Relaxed structures from a DFT study of an ordered monolayer of the alkene C20H40 (Si-H* + R-CH=CH2 → Si-CH2CH2R*, R = octadecyl) on Si(100)-(2×1), with one H on each dimer atom; 3.38 molecules per nm², 2 per cell

They can include metastable forms, forms that only their symmetry keeps from distorting, and reference structures, such as a clean host or a free molecule. Many lattices were held, and may come from another functional. Learned potentials proposed many of the starting structures, and made any amorphous part.

A slab (40 C, 92 H and 28 Si atoms), relaxed in rev-vdW-DF2 with the first 16 atoms held:
160
Lattice="8.1537 -2.7179 0 5.4358 5.4358 0 0 0 54" pbc="T T F"
H 4.632 -0.804 1
H 0.806 0.806 1.005
H 6.239 0.804 1
H 1.912 1.912 1.005
H 7.35 1.914 1
H 3.523 3.524 1.005
H 8.957 3.522 1
H 4.63 4.63 1.005
Si 0 0 1.928
Si 5.436 0 1.928
Si 2.718 2.718 1.928
Si 8.154 2.718 1.928
Si 6.795 -1.359 3.287
Si 4.077 1.359 3.287
Si 9.513 1.359 3.287
Si 6.795 4.077 3.287
Si 2.742 -0.024 4.65
Si 8.127 0.029 4.651
Si 5.457 2.695 4.653
Si 10.852 2.736 4.654
Si 9.517 -1.35 5.925
Si 4.071 4.065 5.946
Si 6.79 1.363 6.103
Si 9.516 4.075 6.094
Si 8.156 -2.707 7.234
Si 2.714 2.703 7.285
Si 5.425 0.004 7.507
Si 8.162 2.718 7.504
Si 6.862 -1.438 8.731
Si 6.736 4.18 8.723
Si 9.585 1.285 8.777
Si 3.99 1.41 8.797
Si 4.956 3.241 9.931
Si 8.642 -0.521 9.977
Si 11.386 2.22 9.985
Si 2.199 0.482 10.057
H 5.416 2.921 11.33
H 8.204 -0.167 11.378
H 4.766 0.168 11.651
C 10.999 2.661 11.794
H 10.229 3.448 11.809
C 2.621 -0.062 11.859
H 8.04 4.266 11.887
H 10.901 0.509 12.155
H 11.917 3.125 12.197
H 3.971 1.566 12.348
C 3.97 0.463 12.364
H 1.798 0.27 12.521
C 10.566 1.447 12.639
H 9.463 1.385 12.654
H 6.461 -0.187 13.279
H 4.929 3.582 13.407
C 4.369 -0.006 13.768
H 4.186 -1.094 13.865
H 12.975 2.545 13.94
H 6.03 1.376 13.974
C 5.843 0.288 14.066
C 11.101 1.438 14.075
C 4.474 4.238 14.175
H 3.719 0.478 14.524
H 10.763 0.502 14.558
H 10.648 2.263 14.658
H 8.356 -0.611 14.82
H 7.018 3.426 14.861
C 6.324 -0.201 15.434
H 1.364 -0.388 15.531
H 8.124 1.007 15.494
C 5.005 3.835 15.548
H 6.045 -1.264 15.562
C 7.835 -0.054 15.627
C 6.52 3.985 15.679
H 4.721 2.785 15.753
H 5.792 0.349 16.236
H 4.507 4.439 16.333
H 2.203 1.732 16.36
H 9.073 3.097 16.366
C 8.331 -0.554 16.986
H 10.143 0.63 17.042
C 7.051 3.496 17.025
H 8.032 -1.612 17.118
H 3.41 -0.729 17.058
C 9.844 -0.428 17.17
H 6.77 2.434 17.164
C 8.563 3.644 17.184
H 7.816 0.007 17.792
H 6.543 4.049 17.841
H 4.221 1.377 17.869
H 11.1 2.732 17.885
C 2.197 1.781 18.52
C 9.075 3.134 18.53
H 5.438 -1.097 18.583
H 1.909 0.719 18.647
H 3.996 2.985 18.563
C 3.711 1.922 18.688
H 8.789 2.072 18.653
C 10.586 3.276 18.703
H 9.838 -0.387 19.335
H 8.56 3.679 19.347
H 6.255 1.019 19.369
H 13.119 2.353 19.403
C 4.231 1.411 20.032
C 11.094 2.759 20.048
H 7.459 -1.476 20.101
H 6.027 2.623 20.072
H 3.95 0.348 20.156
C 5.745 1.558 20.192
H 10.804 1.697 20.169
C 12.606 2.897 20.221
H 8.295 0.648 20.881
H 3.722 1.955 20.853
H 10.58 3.305 20.866
H 6.987 4.693 20.926
C 6.268 1.042 21.533
H 1.323 0.866 21.62
H 8.062 2.254 21.579
C 13.113 2.381 21.567
C 1.036 -0.197 21.742
H 5.987 -0.023 21.652
C 7.78 1.19 21.7
H 4.672 4.036 21.687
H 10.325 0.273 22.419
H 5.755 1.58 22.355
H 12.598 2.925 22.384
H 3.574 -1.111 22.464
C 8.293 0.678 23.047
H 3.334 0.503 23.14
H 10.087 1.888 23.095
C 6.977 4.729 23.091
H 8.01 -0.386 23.167
C 9.803 0.825 23.227
H 6.692 3.666 23.212
C 3.052 -0.559 23.271
H 1.021 -0.163 23.904
H 7.774 1.22 23.862
H 5.588 -1.464 24.011
H 4.188 2.636 23.978
C 3.554 -1.054 24.628
C 10.303 0.33 24.584
H 12.099 1.54 24.633
H 10.022 -0.733 24.714
H 5.347 0.159 24.663
C 5.064 -0.901 24.809
C 3.659 3.198 24.775
H 8.71 3.318 24.759
H 3.03 -0.503 25.434
H 9.777 0.881 25.389
H 6.208 2.3 25.55
H 7.617 -1.801 25.56
C 4.149 2.717 26.141
C 5.566 -1.376 26.174
H 7.389 -0.177 26.242
H 5.969 3.918 26.242
C 7.079 -1.231 26.336
H 3.857 1.659 26.278
C 5.659 2.864 26.324
H 10.71 3.003 26.32
H 3.622 3.282 26.934
H 5.05 -0.805 26.968
H 7.421 -1.596 27.317
H 5.989 2.491 27.306

A slab (40 C, 92 H and 28 Si atoms), relaxed in rev-vdW-DF2 with the first 16 atoms held:
160
Lattice="5.4358 -5.4358 0 5.4358 5.4358 0 0 0 54" pbc="T T F"
H 3.521 -1.914 1
H 4.632 -0.804 1
H 0.806 0.806 1.005
H 6.239 0.804 1
H 1.912 1.912 1.005
H 7.35 1.914 1
H 3.524 3.523 1.005
H 4.63 4.63 1.005
Si 2.718 -2.718 1.928
Si 0 0 1.928
Si 5.436 0 1.928
Si 2.718 2.718 1.928
Si 4.077 -4.077 3.287
Si 1.359 -1.359 3.287
Si 6.795 -1.359 3.287
Si 4.077 1.359 3.287
Si 5.407 -2.694 4.66
Si 2.742 -0.02 4.663
Si 8.132 0.026 4.658
Si 5.459 2.691 4.656
Si 4.079 4.076 5.94
Si 6.793 -4.07 5.951
Si 4.073 -1.361 6.12
Si 6.795 1.361 6.111
Si 8.138 -2.69 7.278
Si 5.452 5.415 7.271
Si 5.438 0.003 7.524
Si 8.149 2.714 7.536
Si 3.988 1.445 8.747
Si 6.872 -1.409 8.813
Si 1.288 -1.279 8.813
Si 9.589 1.248 8.753
Si 5.934 -3.239 9.984
Si 2.243 0.522 10.035
Si 4.897 3.215 10.01
Si 8.643 -0.468 10.091
H 5.495 -2.88 11.38
H 5.274 2.713 11.382
H 7.955 1.39 11.495
H 3.415 -0.856 11.706
H 6.12 -0.456 11.844
C 2.746 0.022 11.806
C 8.152 0.336 11.773
H 6.188 4.625 12.02
H 3.351 0.821 12.274
H 9.048 0.361 12.423
C 6.943 -0.215 12.545
C 1.522 -0.34 12.66
H 7.672 -2.251 12.812
H 1.053 0.582 13.049
H 6.549 0.588 13.198
H 5.297 -2.373 13.42
H 2.465 -2.126 13.426
C 7.242 -1.431 13.425
H 5.437 3 13.569
C 1.819 -1.31 13.805
C 5.997 -1.938 14.16
H 8.026 -1.158 14.159
C 5.981 3.513 14.386
H 5.462 -1.076 14.605
H 2.404 -0.802 14.597
H 5.305 4.315 14.739
H 4.585 -4.256 14.882
H 7.01 -3.717 14.895
H 4.639 1.153 15.003
H 7.038 1.817 15.215
C 6.279 -2.968 15.258
C 6.233 2.518 15.515
C 5.013 -3.688 15.734
C 4.988 1.717 15.891
H 4.245 -2.94 16.008
H 6.766 -2.464 16.117
H 4.164 2.409 16.149
H 9.14 -0.636 16.409
H 6.615 3.053 16.407
H 3.739 -0.721 16.502
H 0.648 0.119 16.681
H 6.083 0.092 16.81
C 5.243 -4.634 16.914
C 5.224 0.751 17.05
C 9.445 -0.026 17.284
C 4.008 -0.109 17.385
H 8.593 0.65 17.489
H 3.135 0.544 17.577
H 5.567 -4.045 17.795
H 8.24 -2.475 17.936
H 5.526 1.326 17.948
H 2.84 -2.574 18.016
H 5.118 3.854 18.305
H 5.131 -1.65 18.41
C 9.666 -0.944 18.489
C 4.233 -1.024 18.587
C 8.466 -1.836 18.812
C 3.041 -1.929 18.893
H 2.133 -1.308 19.027
H 7.568 -1.206 18.966
H 9.914 -0.328 19.376
H 4.465 -0.407 19.477
H 7.343 1.041 19.532
H 1.895 1.122 19.451
H 4.159 2.107 19.902
H 4.166 -3.406 20.003
C 3.241 2.711 20.04
C 3.244 -2.803 20.128
C 2.064 1.778 20.327
H 6.574 -3.059 20.438
C 7.503 1.7 20.408
H 6.576 2.299 20.509
H 3.429 3.349 20.926
H 3.421 -2.158 21.011
H 6.385 -0.773 21.049
H 0.949 -0.703 20.967
H 3.191 0.325 21.47
H 8.624 0.253 21.561
C 2.257 0.913 21.573
C 7.69 0.842 21.657
C 1.09 -0.039 21.842
H 5.59 -4.89 21.933
C 6.522 -0.106 21.923
H 5.586 0.48 22.005
H 7.837 1.5 22.536
H 2.407 1.567 22.455
H 5.413 2.92 22.497
H 5.409 -2.579 22.579
H 2.214 -1.474 23.009
H 7.641 -1.534 23.101
C 1.276 -0.891 23.098
C 6.702 -0.951 23.183
C 5.539 -1.906 23.449
C 5.549 3.59 23.369
H 4.599 -1.324 23.524
H 4.61 4.172 23.452
H 1.415 -0.226 23.973
H 4.437 1.116 24.04
H 4.421 -4.37 24.109
H 6.835 -0.283 24.055
H 6.671 2.162 24.545
H 6.655 -3.327 24.637
C 5.734 2.746 24.631
C 5.716 -2.745 24.715
C 4.571 1.794 24.906
C 4.552 -3.699 24.981
H 3.631 2.375 24.984
H 3.612 -3.117 25.06
H 5.873 3.415 25.502
H 5.846 -2.074 25.586
H 3.416 -0.668 25.609
H 8.836 -0.732 25.649
H 5.685 0.374 26.093
H 5.663 -5.126 26.162
C 4.728 -4.542 26.245
C 4.753 0.962 26.176
C 3.578 0.024 26.452
C 8.989 -0.05 26.502
H 8.053 0.515 26.645
H 2.644 0.594 26.597
H 4.897 1.642 27.037
H 4.864 -3.87 27.113
H 9.149 -0.667 27.4
H 3.744 -0.583 27.356

A slab (40 C, 92 H and 28 Si atoms), relaxed in rev-vdW-DF2 with the first 16 atoms held:
160
Lattice="8.1537 -2.7179 0 5.4358 5.4358 0 0 0 54" pbc="T T F"
H 4.632 -0.804 1
H 0.806 0.806 1.005
H 6.239 0.804 1
H 1.912 1.912 1.005
H 7.35 1.914 1
H 3.523 3.524 1.005
H 8.957 3.522 1
H 4.63 4.63 1.005
Si 0 0 1.928
Si 5.436 0 1.928
Si 2.718 2.718 1.928
Si 8.154 2.718 1.928
Si 6.795 -1.359 3.287
Si 4.077 1.359 3.287
Si 9.513 1.359 3.287
Si 6.795 4.077 3.287
Si 2.739 -0.023 4.648
Si 5.457 2.695 4.649
Si 8.131 0.023 4.656
Si 10.849 2.741 4.656
Si 1.364 1.358 5.939
Si 4.082 4.076 5.938
Si 4.069 -1.356 6.095
Si 6.787 1.362 6.096
Si 0.008 -0.003 7.265
Si 2.726 2.715 7.264
Si 5.417 0.012 7.5
Si 8.136 2.73 7.501
Si 6.842 -1.435 8.731
Si 9.56 1.283 8.732
Si 4.001 1.435 8.784
Si 6.72 4.153 8.784
Si 8.644 -0.527 9.931
Si 11.362 2.192 9.93
Si 2.205 0.519 10.018
Si 4.923 3.237 10.018
H 8.29 -0.198 11.351
H 4.766 -0.113 11.377
H 11.007 2.52 11.351
H 7.484 2.606 11.377
H 6.544 1.169 11.753
H 9.261 3.886 11.754
C 2.686 0.286 11.857
C 5.405 3.004 11.857
C 3.983 -0.5 12.062
C 6.701 2.218 12.062
H 2.783 1.309 12.272
H 5.501 4.028 12.272
H 1.849 -0.182 12.406
H 4.568 2.536 12.407
H 6.552 -0.932 12.887
H 9.269 1.785 12.886
H 8.323 0.385 13.37
H 11.041 3.103 13.37
C 4.529 -0.467 13.494
C 7.247 2.251 13.494
C 5.816 -1.281 13.638
C 8.533 1.436 13.637
H 4.71 0.585 13.791
H 7.429 3.302 13.792
H 3.762 -0.851 14.194
H 6.48 1.867 14.194
H 8.459 -1.712 14.336
H 11.178 1.005 14.335
H 10.221 -0.412 14.767
H 12.938 2.306 14.768
C 6.458 -1.251 15.022
C 9.177 1.466 15.021
C 7.734 -2.093 15.083
C 10.453 0.624 15.081
H 6.688 -0.207 15.31
H 9.406 2.51 15.309
H 5.739 -1.622 15.777
H 2.248 0.183 15.782
H 8.457 1.095 15.776
H 4.967 2.9 15.782
H 4.028 1.457 16.171
H 6.745 4.176 16.171
C 8.391 -2.119 16.462
C 1.522 -0.228 16.51
C 11.109 0.598 16.461
C 4.24 2.489 16.51
H 8.608 -1.083 16.785
H 11.327 1.634 16.784
H 7.671 -2.52 17.202
H 4.184 -0.643 17.233
H 10.39 0.198 17.201
H 6.902 2.074 17.233
H 5.985 0.611 17.595
H 8.702 3.329 17.595
C 3.458 -1.076 17.948
C 2.161 -0.27 17.898
C 6.177 1.642 17.949
C 4.879 2.447 17.897
H 2.357 0.763 18.241
H 5.075 3.481 18.24
H 4.157 2.024 18.621
H 6.874 4.741 18.622
H 6.118 -1.474 18.682
H 8.837 1.244 18.683
H 7.931 -0.231 19.024
H 10.648 2.486 19.024
C 4.088 -1.127 19.34
C 6.806 1.591 19.341
C 8.111 0.798 19.39
C 10.829 3.515 19.39
H 4.272 -0.095 19.696
H 6.99 2.623 19.697
H 8.055 -2.305 20.139
H 10.773 0.414 20.139
H 6.083 1.152 20.055
H 8.801 3.869 20.054
H 1.723 1.645 20.458
H 4.441 4.362 20.458
C 6.016 -1.981 20.784
C 10.046 -0.046 20.835
C 8.734 0.738 20.784
C 12.763 2.671 20.835
H 6.189 -0.952 21.152
H 8.907 1.767 21.152
H 8.01 0.285 21.49
H 10.728 3.003 21.49
H 1.834 -0.415 21.613
H 4.552 2.304 21.612
H 3.663 0.807 21.903
H 6.381 3.524 21.904
C 10.656 -0.115 22.235
C 13.373 2.602 22.235
C 3.819 1.831 22.294
C 6.537 4.548 22.295
H 8.097 -1.806 22.614
H 10.815 0.913 22.614
H 9.929 -0.58 22.928
H 12.646 2.137 22.928
H 6.464 1.458 23.073
H 9.182 4.176 23.074
H 5.583 -0.043 23.362
H 8.301 2.675 23.362
C 4.415 1.748 23.7
C 7.133 4.466 23.701
C 5.736 0.98 23.756
C 8.453 3.697 23.757
H 1.849 0.053 24.094
H 4.568 2.772 24.094
H 3.684 1.273 24.38
H 6.401 3.991 24.382
H 8.398 0.603 24.496
H 11.116 3.322 24.497
H 7.548 -0.905 24.891
H 10.266 1.813 24.89
C 7.674 0.148 25.191
C 6.341 0.897 25.158
C 10.392 2.866 25.191
C 9.059 3.614 25.159
H 3.76 -0.798 25.552
H 6.479 1.92 25.551
H 5.623 0.407 25.84
H 8.341 3.124 25.841
H 8.123 0.156 26.196
H 10.841 2.874 26.197
